Relaxed point defects in Cu2CdSiS4 (Pmn21)

Each is one defect in a periodic cell, named by the atoms that it adds and removes. Nearby atoms may have rearranged, and its site needn't be the most stable one. Unless it was free, the lattice is the bulk crystal's, which may come from another functional.

One S vacancy (Cd8Cu16S31Si8), loosely relaxed in r2SCAN:
63
Lattice="7.6112 6.4392 -6.2393 7.6112 -6.4392 -6.2393 -7.6112 6.4392 -6.2393" pbc="T T T"
S 7.61 5.526 -16.191
Cu 5.712 4.342 -15.606
Cu 9.508 4.344 -15.607
S 5.467 4.223 -13.332
S 9.754 4.225 -13.333
S 2.106 10.691 -13.34
S 1.957 4.369 -13.218
S 3.803 0.908 -13.081
S 11.416 0.909 -13.08
S 3.829 7.335 -13.106
Cu 5.769 2.042 -12.557
Cu 9.449 2.044 -12.555
Cu 1.923 2.155 -12.563
Si 3.767 5.269 -12.537
Cd 7.611 5.425 -12.533
Cu 1.92 8.511 -12.533
Cd 0.007 5.669 -11.755
S 3.822 -1.363 -10.383
S 11.398 -1.365 -10.383
S 3.828 5.181 -10.383
S -1.691 2.141 -10.263
S 1.688 2.14 -10.263
S 5.919 2.203 -10.257
S 9.3 2.202 -10.256
S -1.697 8.676 -10.28
S 1.697 8.676 -10.279
S 7.608 -0.879 -9.998
S 7.609 5.553 -9.983
Si 0 7.453 -9.697
Cd 3.842 0.974 -9.406
Cd 11.377 0.973 -9.407
Si -0.001 1.148 -9.387
Si 7.609 1.178 -9.403
Cu 5.713 4.347 -9.378
Cu 9.506 4.347 -9.379
Cd 3.772 7.522 -9.386
Cu 5.754 -2.055 -9.279
Cu 9.462 -2.053 -9.283
Cu -2.34 3.996 -9.251
Cu 2.334 3.998 -9.256
S -0.001 7.711 -7.493
S 7.61 -5.105 -7.269
S 0 1.349 -7.26
S 7.61 1.318 -7.285
S -2.097 4.256 -7.073
S 2.094 4.256 -7.076
S 5.502 4.252 -7.099
S 5.655 -2.07 -6.976
S 3.778 0.896 -6.866
Cu 5.687 -4.283 -6.323
Si 3.845 -1.171 -6.298
Cu 5.687 2.072 -6.295
Si -3.816 5.279 -6.284
Si 3.812 5.279 -6.284
Cd 7.609 5.44 -6.266
Cd -0.001 5.53 -6.282
Cu -1.915 2.098 -6.229
Cu 1.914 2.1 -6.227
S 3.782 -1.259 -4.144
S -1.693 2.225 -3.952
S 1.693 2.224 -3.95
Si -0.001 1.177 -3.165
Cd 3.84 1.081 -3.149

One S vacancy (Cd8Cu16S31Si8, charge -1, atomic moments summing to 0.6 μB), loosely relaxed in r2SCAN:
63
Lattice="7.6112 6.4392 -6.2393 7.6112 -6.4392 -6.2393 -7.6112 6.4392 -6.2393" pbc="T T T"
S 7.722 5.809 -16.188
Cu 9.486 4.409 -15.625
Cu 5.842 4.518 -15.646
Cd 3.862 7.377 -15.595
S 7.6 1.33 -13.504
S 5.494 4.265 -13.346
S 9.697 4.251 -13.332
S 2.089 10.707 -13.313
S 2.087 4.16 -13.248
S 3.795 0.9 -13.086
S 11.397 0.861 -13.072
S 3.782 7.298 -13.026
Cu 5.689 2.115 -12.489
Cu 9.516 2.091 -12.478
Si 3.783 5.227 -12.481
Cd 7.611 5.482 -12.503
Cu 1.895 8.545 -12.476
Cd -0.002 11.986 -12.459
Cu 2.483 2.315 -11.877
S 11.412 -1.395 -10.398
S 3.829 -1.299 -10.368
S 3.645 4.947 -10.348
S 5.965 2.193 -10.209
S 9.367 2.172 -10.184
S -1.758 2.258 -10.219
S -1.668 8.713 -10.212
S 1.704 8.654 -10.188
S 7.644 -0.912 -9.976
S -0.006 5.547 -9.938
S 7.569 5.535 -9.945
Cd 3.54 1.197 -9.659
Cu 1.839 3.207 -9.64
Cu 5.729 -2.088 -9.372
Si 7.635 1.163 -9.413
Si 0.123 1.545 -9.379
Cu 9.493 4.348 -9.37
Cu -1.95 4.403 -9.403
Cu 5.65 4.359 -9.379
Cd 3.763 7.315 -9.385
Si -0.004 7.613 -9.413
Cu 9.511 -2.159 -9.313
S 7.637 -5.034 -7.262
S 7.613 1.319 -7.269
S -0.052 1.38 -7.209
S 2.127 4.192 -7.201
S 5.482 -2.184 -7.09
S -2.128 4.258 -7.1
S 5.542 4.256 -7.082
S 3.787 0.908 -6.967
Cu 5.685 -4.362 -6.257
Si 3.782 -1.123 -6.326
Cu 1.905 2.08 -6.255
Cu 5.664 2.076 -6.268
Si 3.795 5.217 -6.31
Si -3.811 5.269 -6.255
Cd 0.045 5.403 -6.309
Cd 7.576 -0.998 -6.227
Cu -1.951 2.122 -6.207
S 3.757 -1.263 -4.179
S 1.656 2.173 -3.979
S -1.763 2.171 -3.929
Cd 3.815 1.066 -3.166
Si -0.041 1.164 -3.125
